Relaxed structures: Fm-3m Pt(100) on Pm-3m CsHgF3(100)

5 cells of Pt(100) on 2 of CsHgF3(100), with [031] along [011]; the film is strained by +3.9% and +3.9% in the plane and −6.8% along its normal. The learned potential PET-MAD placed the film on the substrate, for up to three pairs of terminations. DFT then relaxed up to 6 Å on each side of the interface, with the rest of the substrate held and the rest of the film rigid, and the same atoms of each slab alone.

The interface (Cs10F30Hg10Pt30), relaxed in r2SCAN+rVV10:
80
Lattice="4.5725 4.5725 0 -4.5725 4.5725 0 0 0 46.08" pbc="T T F"
F 2.279 2.288 7.12
F 2.279 6.86 7.12
Cs -0.005 4.571 7.331
Cs 4.567 4.571 7.331
Hg -2.289 2.289 9.363
F -0.003 2.275 9.414
Hg 2.284 2.289 9.363
F -2.294 4.574 9.415
F 2.279 4.574 9.415
F -0.003 6.847 9.414
Cs -0.004 4.569 11.704
Cs 4.569 4.569 11.704
F -2.288 6.856 11.654
F 2.284 6.856 11.654
Hg -2.286 2.286 13.941
F 0 2.286 13.941
Hg 2.286 2.286 13.941
F -2.286 4.572 13.941
F 2.286 4.572 13.941
F 0 6.859 13.941
Cs 0 0 16.227
F -2.286 2.286 16.227
F 2.286 2.286 16.227
Cs 0 4.572 16.227
Hg -2.286 2.286 18.514
F 0 2.286 18.514
Hg 2.286 2.286 18.514
F -2.286 4.572 18.514
F 2.286 4.572 18.514
F 0 6.859 18.514
Cs 0 0 20.8
F -2.286 2.286 20.8
F 2.286 2.286 20.8
Cs 0 4.572 20.8
Hg -2.286 2.286 23.086
F 0 2.286 23.086
Hg 2.286 2.286 23.086
F -2.286 4.572 23.086
F 2.286 4.572 23.086
F 0 6.859 23.086
Cs -4.476 4.561 25.114
Cs -0.09 4.598 25.16
F -2.421 2.455 25.402
F -2.09 6.653 25.431
F 2.286 4.516 26.633
F 0.036 2.293 26.848
Hg 2.497 6.519 27.599
Hg 2.149 2.574 27.694
F 0.209 8.008 27.817
F -0.044 5.116 28.321
Pt -0.329 8.629 29.679
Pt 0.437 2.126 29.841
Pt 1.588 4.885 29.754
Pt -1.496 5.691 29.753
Pt -2.182 3.048 29.967
Pt 2.367 2.986 31.608
Pt -0.312 4.013 31.632
Pt 3.3 5.628 31.621
Pt 0.47 6.665 31.594
Pt -3.136 4.852 31.684
Pt -2.191 2.977 33.432
Pt 0.495 2.099 33.459
Pt 1.464 4.836 33.461
Pt -1.307 5.747 33.472
Pt -0.368 8.459 33.475
Pt 2.357 3.001 35.28
Pt -0.386 3.916 35.28
Pt -3.13 4.83 35.28
Pt 3.272 5.745 35.28
Pt 0.528 6.659 35.28
Pt 0.531 2.087 37.115
Pt -2.213 3.002 37.115
Pt 1.445 4.831 37.115
Pt -1.298 5.745 37.115
Pt -0.384 8.489 37.115
Pt 2.361 3.003 38.901
Pt -0.382 3.918 38.901
Pt -3.126 4.832 38.901
Pt 3.276 5.747 38.901
Pt 0.532 6.662 38.901

The strained slab of Fm-3m Pt(100) alone (Pt30), relaxed in r2SCAN+rVV10:
30
Lattice="4.5725 4.5725 0 -4.5725 4.5725 0 0 0 22.4" pbc="T T F"
Pt 0.596 2.119 6.687
Pt -2.147 3.033 6.687
Pt 1.511 4.862 6.687
Pt -1.233 5.777 6.687
Pt -0.318 8.52 6.687
Pt 2.425 3.033 8.473
Pt -0.319 3.948 8.473
Pt -3.062 4.862 8.473
Pt 3.339 5.777 8.473
Pt 0.596 6.691 8.473
Pt 0.595 2.118 10.293
Pt -2.149 3.033 10.293
Pt 1.509 4.862 10.293
Pt -1.234 5.776 10.293
Pt -0.32 8.52 10.293
Pt 2.424 3.033 12.12
Pt -0.32 3.947 12.12
Pt -3.064 4.862 12.12
Pt 3.338 5.776 12.12
Pt 0.594 6.691 12.12
Pt 0.597 2.119 13.954
Pt -2.146 3.034 13.954
Pt 1.512 4.862 13.954
Pt -1.232 5.777 13.954
Pt -0.317 8.521 13.954
Pt 2.427 3.035 15.74
Pt -0.316 3.949 15.74
Pt -3.06 4.864 15.74
Pt 3.342 5.779 15.74
Pt 0.598 6.693 15.74

The interface (Cs10F30Hg10Pt30), relaxed in r2SCAN+rVV10:
80
Lattice="4.5725 4.5725 0 -4.5725 4.5725 0 0 0 46.08" pbc="T T F"
F -0.002 2.28 6.781
Hg 2.282 2.286 6.763
F -2.292 4.573 6.775
F 2.281 4.573 6.775
F -0.002 6.853 6.781
Hg 2.282 6.859 6.763
Cs -0.004 4.569 9.019
Cs 4.569 4.569 9.019
F -2.288 6.853 9.084
F 2.285 6.853 9.084
Hg -2.286 2.286 11.356
F 0 2.286 11.356
Hg 2.286 2.286 11.356
F -2.286 4.572 11.356
F 2.286 4.572 11.356
F 0 6.859 11.356
Cs 0 0 13.642
F -2.286 2.286 13.642
F 2.286 2.286 13.642
Cs 0 4.572 13.642
Hg -2.286 2.286 15.928
F 0 2.286 15.928
Hg 2.286 2.286 15.928
F -2.286 4.572 15.928
F 2.286 4.572 15.928
F 0 6.859 15.928
Cs 0 0 18.215
F -2.286 2.286 18.215
F 2.286 2.286 18.215
Cs 0 4.572 18.215
Hg -2.286 2.286 20.501
F 0 2.286 20.501
Hg 2.286 2.286 20.501
F -2.286 4.572 20.501
F 2.286 4.572 20.501
F 0 6.859 20.501
Cs -4.563 4.57 22.74
Cs 0.009 4.57 22.74
F -2.282 6.861 22.754
F -2.27 2.279 22.85
Hg -2.268 2.28 25.045
F 0.084 2.278 25.044
F 2.304 4.504 25.043
F -2.268 4.633 25.024
F -0.044 6.851 25.017
Hg -2.265 6.855 25.121
Cs -4.537 4.558 27.104
Cs 0.01 4.569 27.107
F -2.282 2.294 27.177
F -2.162 6.844 27.783
Pt -2.02 6.814 29.969
Pt -0.26 3.16 30.235
Pt -2.957 4.052 30.224
Pt 3.424 5.036 30.237
Pt 0.728 5.923 30.224
Pt 0.736 1.352 31.969
Pt -2.055 2.257 32.044
Pt 1.615 4.04 31.969
Pt -1.152 5.048 31.969
Pt -0.272 7.728 31.968
Pt -0.221 3.179 33.8
Pt -2.976 4.09 33.801
Pt 3.438 4.993 33.801
Pt 0.683 5.91 33.802
Pt -2.057 6.828 33.823
Pt 0.689 1.342 35.627
Pt -2.055 2.256 35.627
Pt 1.603 4.085 35.627
Pt -1.14 5 35.627
Pt -0.226 7.743 35.627
Pt -0.223 3.171 37.462
Pt -2.967 4.086 37.462
Pt 3.435 5 37.462
Pt 0.691 5.915 37.462
Pt -2.052 6.829 37.462
Pt 0.693 1.344 39.248
Pt -2.051 2.258 39.248
Pt 1.607 4.087 39.248
Pt -1.136 5.002 39.248
Pt -0.222 7.745 39.248
